Relaxed surfaces of NaZnMoO5H (Pnma)

Miller indices refer to the conventional cell with roughly a = 7.8 Å, b = 6.1 Å, c = 9.3 Å. A slab's termination, or an adsorbate's site, needn't be the most stable one. Unless it was free, the lattice is the bulk crystal's, which may come from another functional.

A (001) slab (8 H, 8 Mo, 8 Na, 40 O and 8 Zn atoms), relaxed in r2SCAN+rVV10:
72
Lattice="6.0757 0 0 0 7.7893 0 0 0 34.3277" pbc="T T F"
Na 4.557 6.123 7.451
O 0.124 4.783 7.777
O 2.914 4.783 7.777
Mo 1.519 4.875 8.807
O 4.557 6.912 9.589
O 1.519 6.45 9.751
H 4.557 5.997 9.949
O 1.519 3.607 10.034
Zn 0.002 0.005 10.43
Zn 3.036 0.005 10.43
H 1.519 2.065 10.407
O 1.519 1.125 10.721
O 4.557 1.543 10.754
O 4.557 4.53 10.974
Mo 4.557 3 11.816
Na 1.519 4.932 12.001
O 3.096 7.032 12.349
O 6.017 7.032 12.349
O 3.122 2.933 12.858
O 5.991 2.933 12.858
Na 1.519 1.135 13.097
Mo 4.557 6.827 13.343
O 1.519 4.902 14.247
O 4.557 5.268 14.211
O 4.557 0.253 14.589
H 1.519 5.781 14.674
Zn 0.008 3.83 14.839
Zn 3.029 3.83 14.839
H 4.557 1.91 15.097
O 1.519 2.399 15.427
O 1.519 7.347 15.377
O 4.557 2.813 15.464
Mo 1.519 0.925 16.464
Na 4.557 6.674 16.615
O 0.072 4.762 16.849
O 2.966 4.762 16.849
O 0.072 0.868 17.479
O 2.966 0.868 17.479
Na 4.557 2.779 17.713
Mo 1.519 4.82 17.864
O 1.519 6.294 18.9
O 4.557 6.708 18.864
O 1.519 3.453 18.95
H 4.557 5.804 19.231
Zn 0.008 7.725 19.489
Zn 3.029 7.725 19.489
H 1.519 1.886 19.654
O 4.557 4.148 19.739
O 1.519 1.007 20.08
O 4.557 1.374 20.117
Mo 4.557 2.932 20.984
Na 1.519 5.029 21.231
O 3.122 6.827 21.47
O 5.991 6.827 21.47
O 3.096 3.138 21.979
O 6.017 3.138 21.979
Na 1.519 1.038 22.327
Mo 4.557 6.894 22.512
O 4.557 0.636 23.354
O 1.519 5.02 23.607
O 4.557 5.438 23.574
Zn 0.002 3.9 23.897
Zn 3.036 3.9 23.897
H 1.519 5.96 23.921
O 1.519 7.501 24.294
H 4.557 2.102 24.379
O 1.519 2.556 24.577
O 4.557 3.018 24.739
Mo 1.519 0.981 25.521
O 0.124 0.889 26.551
O 2.914 0.889 26.551
Na 4.557 2.228 26.877

A (100) slab (8 H, 8 Mo, 8 Na, 40 O and 8 Zn atoms), relaxed in r2SCAN+rVV10 with the first 38 atoms held:
72
Lattice="6.0757 0 0 0 9.1725 0 0 0 31.421" pbc="T T F"
H 4.557 4.37 11.826
H 1.519 8.956 11.806
O 1.519 4.014 12.327
Na 4.557 1.712 12.701
O 4.557 3.977 12.72
Mo 4.557 7.603 12.797
O 3.106 6.594 12.87
O 6.007 6.594 12.87
O 1.519 0.441 13.392
Zn 0 4.586 13.763
Zn 3.038 4.586 13.763
O 4.557 8.732 14.134
Mo 1.519 1.569 14.729
O 0.069 2.578 14.656
O 2.969 2.578 14.656
O 1.519 5.196 14.807
Na 1.519 7.461 14.825
O 4.557 5.158 15.199
H 4.557 0.216 15.721
H 1.519 4.803 15.7
O 1.519 0.572 16.222
O 4.557 0.61 16.614
Na 4.557 2.875 16.596
Mo 4.557 6.155 16.692
O 3.106 7.164 16.765
O 6.007 7.164 16.765
O 1.519 4.146 17.287
Zn 0 0 17.658
Zn 3.038 0 17.658
O 4.557 5.027 18.029
O 0.069 2.008 18.551
O 2.969 2.008 18.551
Mo 1.519 3.017 18.624
Na 1.519 6.298 18.72
O 1.519 8.563 18.701
O 4.557 8.601 19.094
H 4.557 4.37 19.615
H 1.519 8.956 19.595
O 4.557 5.107 7.63
H 4.557 0.199 7.929
O 4.557 0.69 8.758
Mo 4.557 6.192 8.97
O 3.125 7.273 9.031
O 5.988 7.273 9.031
Na 4.557 3.038 9.094
O 1.519 4.171 9.51
Zn 3.129 9.113 9.936
Zn 5.985 9.113 9.936
O 4.557 5.135 10.391
O 0.071 2.007 10.677
O 2.967 2.007 10.677
Na 1.519 6.33 10.66
Mo 1.519 3.039 10.814
O 1.519 8.63 10.879
O 4.557 8.684 11.341
O 1.519 4.098 20.08
O 4.557 4.043 20.542
Mo 4.557 7.626 20.607
O 3.109 6.594 20.744
O 6.005 6.594 20.744
Na 4.557 1.744 20.761
O 1.519 0.549 21.03
Zn 0.091 4.527 21.485
Zn 2.947 4.527 21.485
O 4.557 8.757 21.911
Na 1.519 7.624 22.327
O 0.087 2.687 22.39
O 2.95 2.687 22.39
Mo 1.519 1.606 22.451
O 1.519 5.276 22.663
H 1.519 4.785 23.492
O 1.519 0.521 23.791

A (110) slab (12 H, 12 Mo, 12 Na, 60 O and 12 Zn atoms), relaxed in r2SCAN+rVV10 with the first 50 atoms held:
108
Lattice="9.1725 0 0 0 9.8786 0 0 0 30.3804" pbc="T T F"
O 8.601 8.208 11.912
O 6.594 0.456 12.092
Na 7.461 2.974 12.142
Mo 1.569 2.898 12.201
O 5.196 2.96 12.153
O 7.164 5.48 12.201
O 5.027 7.369 12.567
O 0.441 1.844 13.023
O 2.578 3.733 13.389
Na 2.875 6.238 13.448
O 0.61 6.253 13.437
Mo 6.155 6.314 13.389
O 2.008 8.757 13.497
O 4.014 1.004 13.678
H 8.956 0.593 13.999
Zn 4.586 3.071 13.993
H 0.216 5.549 13.986
Zn 0 8.01 13.993
O 5.158 5.137 14.307
O 7.164 7.264 14.488
Na 6.298 9.782 14.537
O 8.563 9.767 14.548
O 6.594 2.409 14.596
Mo 3.017 9.706 14.596
O 8.732 4.298 14.962
O 4.146 8.652 15.418
O 2.008 0.662 15.784
Na 1.712 3.168 15.843
O 3.977 3.182 15.832
Mo 7.603 3.243 15.784
O 2.578 5.686 15.893
O 0.572 7.812 16.073
Zn 0 0 16.388
H 4.37 2.478 16.382
Zn 4.586 4.939 16.388
H 4.803 7.401 16.394
O 8.601 2.067 16.702
O 6.594 4.193 16.883
O 5.196 6.696 16.944
Na 7.461 6.711 16.932
Mo 1.569 6.635 16.991
O 7.164 9.216 16.991
O 5.027 1.227 17.357
O 0.441 5.581 17.814
O 0.61 0.111 18.227
Na 2.875 0.097 18.239
Mo 6.155 0.173 18.18
O 2.578 7.47 18.18
O 2.008 2.615 18.288
O 4.014 4.741 18.469
O 7.087 1.794 7.367
Na 2.664 3.32 7.669
H 9.088 2.262 7.802
O 4.884 3.462 7.858
O 0.587 2.905 8.057
Mo 6.094 2.446 8.591
O 2.098 5.25 8.685
O 3.964 7.447 8.848
H 9.029 6.535 9.083
Zn 9.046 4.069 9.29
O 5.232 1.072 9.477
Zn 4.824 9.023 9.492
O 7.107 3.452 9.703
O 8.575 5.935 9.681
Mo 3.051 6.203 9.781
O 6.639 8.388 9.837
Na 6.335 5.823 9.946
O 8.725 0.529 10.192
O 4.186 5.167 10.637
O 1.927 6.939 10.956
Mo 7.597 9.371 10.992
O 2.573 1.928 11.138
O 3.869 9.33 11.163
Na 1.612 9.402 11.237
O 0.556 4.064 11.259
Zn 4.574 1.219 11.562
H 4.817 3.679 11.615
Zn 0.054 6.153 11.556
H 4.203 8.647 11.775
H 8.79 4.302 18.605
Zn 9.161 1.852 18.819
Zn 4.641 6.797 18.824
H 0.231 9.27 18.765
Na 6.198 3.547 19.143
O 5.143 8.885 19.122
O 7.159 1.143 19.242
O 8.455 3.619 19.217
Mo 3.011 3.579 19.388
O 6.513 6.011 19.425
O 8.773 7.783 19.743
O 4.139 2.542 20.189
Na 1.749 7.127 20.434
O 2.053 4.561 20.544
Mo 7.637 6.746 20.599
O 3.988 7.015 20.699
O 2.521 9.498 20.678
O 0.645 1.999 20.904
Zn 0.238 3.927 20.889
Zn 4.46 8.88 21.09
H 4.443 6.415 21.297
O 8.55 5.502 21.533
O 6.684 7.699 21.695
Mo 1.508 0.625 21.79
O 5.173 0.166 22.323
O 0.298 9.488 22.522
H 4.501 0.809 22.578
Na 7.251 9.63 22.711
O 2.501 1.277 23.013

A (210) slab (16 H, 16 Mo, 16 Na, 80 O and 16 Zn atoms), relaxed in r2SCAN+rVV10 with the first 54 atoms held:
144
Lattice="9.1725 0 0 0 14.4336 0 0 0 27.9353" pbc="T T F"
O 2.578 0.996 11.613
O 2.008 8.212 11.613
Zn 4.586 0.456 12.328
Mo 1.569 2.256 12.335
O 5.196 2.298 12.269
Na 7.461 2.308 12.254
Mo 6.155 5.872 12.322
Zn 0 7.673 12.328
Mo 3.017 9.473 12.335
Na 6.298 9.524 12.254
O 8.563 9.514 12.269
Mo 7.603 13.089 12.322
O 0.61 5.831 12.387
Na 2.875 5.821 12.403
Na 1.712 13.037 12.403
O 3.977 13.047 12.387
O 7.164 7.133 13.043
O 6.594 14.349 13.043
H 0.216 5.348 13.139
H 4.37 12.565 13.139
O 2.578 3.438 13.179
O 2.008 10.654 13.179
O 0.441 1.534 13.46
O 4.146 8.751 13.46
O 5.158 5.067 13.578
O 8.601 12.284 13.578
Zn 4.586 3.013 13.968
Zn 0 10.23 13.968
O 4.014 0.959 14.357
O 0.572 8.176 14.357
O 8.732 4.492 14.475
O 5.027 11.709 14.475
H 8.956 0.678 14.796
O 6.594 2.589 14.757
H 4.803 7.895 14.796
O 7.164 9.806 14.757
O 2.578 6.111 14.892
O 2.008 13.327 14.892
Na 6.298 0.206 15.532
O 8.563 0.196 15.548
O 5.196 7.413 15.548
Na 7.461 7.423 15.532
Mo 3.017 0.154 15.613
Mo 7.603 3.771 15.601
Zn 4.586 5.571 15.607
Mo 1.569 7.371 15.613
Mo 6.155 10.987 15.601
Zn 0 12.788 15.607
Na 1.712 3.719 15.682
O 3.977 3.729 15.666
O 0.61 10.946 15.666
Na 2.875 10.936 15.682
O 6.594 5.031 16.322
O 7.164 12.248 16.322
O 6.861 14.274 7.842
O 0.294 12.255 7.952
O 4.109 4.974 8.063
O 6.808 6.897 8.114
Zn 8.664 13.914 8.06
H 8.857 4.875 8.178
H 4.872 11.955 8.17
O 4.752 1.774 8.261
H 4.529 7.39 8.303
O 8.719 9.07 8.303
O 1.937 3.023 8.429
O 3.884 8.094 8.415
O 2.414 10.308 8.583
O 8.435 4.38 8.889
O 5.231 11.499 8.936
Mo 6.02 0.913 9.043
O 0.489 0.743 9.058
Zn 0.078 2.656 9.139
Mo 2.92 4.352 9.148
Na 6.17 4.8 9.084
Na 1.793 7.935 9.115
Mo 7.588 8.043 9.147
Zn 4.556 9.637 9.144
Na 2.793 0.892 9.243
Mo 1.52 11.658 9.177
Na 7.5 11.14 9.312
O 7.178 2.03 9.749
O 1.774 5.63 9.672
O 2.683 12.908 9.677
H 0.237 0.4 9.947
O 6.415 9.157 9.927
O 5.243 14.342 10.308
O 8.548 7.138 10.377
O 3.759 3.746 10.576
O 0.59 11.187 10.583
Zn 4.59 12.323 10.649
Zn 9.126 5.176 10.651
O 0.526 3.053 11.097
O 3.995 10.314 11.07
O 5.057 6.587 11.184
O 8.703 13.87 11.193
O 7.169 4.687 11.457
O 6.599 11.907 11.464
H 4.721 2.813 11.579
H 9.034 10.03 11.588
H 4.448 3.214 16.347
H 0.135 10.43 16.357
O 2.012 1.336 16.471
O 2.583 8.556 16.479
O 4.117 13.807 16.743
O 0.47 6.656 16.751
O 5.112 10.19 16.839
O 8.581 2.929 16.865
Zn 0.004 0.92 17.286
Zn 4.539 8.067 17.285
O 5.176 2.056 17.352
O 8.345 9.498 17.36
O 3.962 6.105 17.558
O 0.657 13.335 17.627
O 1.828 4.086 18.008
H 4.823 12.843 17.988
O 2.592 11.213 18.186
O 7.269 0.335 18.258
O 6.361 7.614 18.263
Na 2.914 2.103 18.623
Na 7.379 12.351 18.693
Mo 6.106 1.585 18.759
Zn 9.143 3.606 18.791
Mo 3.002 5.201 18.788
Na 6.38 5.308 18.821
Mo 7.506 8.891 18.787
Zn 4.665 10.587 18.797
Na 1.583 8.443 18.852
Mo 1.434 12.33 18.892
O 5.075 12.5 18.877
O 0.645 1.744 18.999
O 3.849 8.863 19.046
O 7 2.936 19.352
O 8.47 5.149 19.52
O 6.523 10.221 19.506
O 4.133 4.173 19.633
H 9.116 5.853 19.633
O 0.166 11.469 19.674
H 0.286 1.289 19.765
O 2.221 6.346 19.821
H 4.271 8.368 19.757
O 8.695 8.269 19.872
Zn 4.078 13.763 19.875
O 4.88 0.988 19.983
O 2.275 13.403 20.093

A (103) slab (16 H, 16 Mo, 16 Na, 80 O and 16 Zn atoms), relaxed in r2SCAN+rVV10 with the first 64 atoms held:
144
Lattice="6.0757 0 0 0 25.1035 0 0 0 26.9365" pbc="T T F"
H 4.557 8.878 11.136
O 4.557 9.853 11.097
O 4.557 7.161 11.168
O 0.069 16.001 11.395
O 2.969 16.001 11.395
Na 4.557 13.864 11.487
H 4.557 21.272 11.539
Mo 4.557 1.35 11.655
Mo 4.557 5.504 11.73
Na 4.557 17.914 11.827
O 1.519 24.348 11.859
Zn 0 10.602 12.045
Zn 3.038 10.602 12.045
Zn 0 23.154 12.045
Zn 3.038 23.154 12.045
O 4.557 24.7 12.038
O 1.519 21.608 12.053
O 4.557 21.96 12.231
Na 1.519 3.29 12.263
Mo 1.519 15.7 12.361
Mo 1.519 19.854 12.436
Na 1.519 7.34 12.604
H 1.519 25.036 12.552
O 3.106 5.203 12.696
O 6.007 5.203 12.696
O 1.519 14.043 12.923
O 1.519 11.351 12.994
H 1.519 12.326 12.954
O 4.557 11.73 13.102
O 4.557 2.182 13.194
O 0.069 19.418 13.349
O 2.969 19.418 13.349
O 3.106 9.037 13.588
O 6.007 9.037 13.588
O 1.519 1.169 13.743
O 1.519 16.725 13.834
O 4.557 17.104 13.943
O 4.557 14.412 14.014
H 4.557 16.129 13.982
O 0.069 23.252 14.241
O 2.969 23.252 14.241
Na 4.557 21.115 14.333
H 4.557 3.419 14.385
Mo 4.557 8.601 14.501
Mo 4.557 12.755 14.576
Na 4.557 0.062 14.673
O 1.519 6.495 14.705
O 1.519 3.755 14.899
Zn 0 5.301 14.891
Zn 3.038 5.301 14.891
O 4.557 6.847 14.884
Zn 0 17.853 14.891
Zn 3.038 17.853 14.891
O 4.557 4.107 15.077
Na 1.519 10.541 15.109
Mo 1.519 22.951 15.207
Mo 1.519 2.002 15.282
H 1.519 7.183 15.398
Na 1.519 14.591 15.45
O 3.106 12.454 15.542
O 6.007 12.454 15.542
O 1.519 18.602 15.84
H 1.519 19.577 15.8
O 1.519 21.294 15.769
O 4.557 23.364 7.396
O 1.519 11.921 8.118
O 4.557 2.683 8.195
O 3.127 19.844 8.196
O 5.987 19.844 8.196
H 4.557 1.7 8.311
H 4.557 14.246 8.385
O 1.519 16.902 8.534
H 1.519 17.866 8.463
O 0.068 8.856 8.581
O 2.97 8.856 8.581
Na 4.557 7.313 8.815
Mo 4.557 19.302 9.01
Na 4.557 10.754 9.055
Mo 4.557 23.653 9.068
O 4.557 14.797 9.171
O 4.557 0.338 9.344
Zn 3.046 16.072 9.322
Zn 6.067 16.072 9.322
O 4.557 17.461 9.273
Na 1.519 21.105 9.26
Zn 3.171 3.272 9.365
Zn 5.943 3.272 9.365
O 1.519 4.135 9.452
H 1.519 5.135 9.544
Mo 1.519 8.462 9.479
O 1.519 14.462 9.484
Mo 1.519 12.679 9.661
Na 1.519 24.834 9.734
O 3.058 23.026 9.832
O 6.055 23.026 9.832
O 1.519 6.712 9.85
O 4.557 4.531 10.19
O 0.043 12.154 10.526
O 2.995 12.154 10.526
O 4.557 19.968 10.643
O 3.052 1.989 10.898
O 6.061 1.989 10.898
O 1.519 9.337 11.044
O 1.519 18.958 10.952
O 4.557 19.118 15.892
O 0.014 1.362 16.039
O 3.023 1.362 16.039
O 4.557 9.497 15.984
O 1.519 8.487 16.293
O 3.08 16.301 16.411
O 6.033 16.301 16.411
O 1.519 23.924 16.747
O 0.021 5.429 17.105
O 3.017 5.429 17.105
O 4.557 21.743 17.086
Na 4.557 3.621 17.202
Mo 4.557 15.776 17.276
H 4.557 23.32 17.392
O 4.557 13.993 17.453
Mo 4.557 19.993 17.458
O 4.557 24.32 17.485
Zn 0.133 0.079 17.571
Zn 2.905 0.079 17.571
O 1.519 3.014 17.593
Zn 0.009 12.383 17.615
Zn 3.029 12.383 17.615
Na 4.557 7.35 17.676
O 1.519 10.994 17.664
O 1.519 13.658 17.765
Mo 1.519 4.802 17.869
Mo 1.519 9.153 17.926
Na 1.519 17.701 17.881
Na 1.519 21.142 18.121
O 4.557 11.553 18.402
O 3.106 19.599 18.355
O 6.008 19.599 18.355
H 4.557 10.589 18.473
H 1.519 1.651 18.625
H 1.519 14.209 18.552
O 1.519 0.669 18.742
O 0.089 8.611 18.741
O 2.949 8.611 18.741
O 4.557 16.534 18.819
O 1.519 5.091 19.541
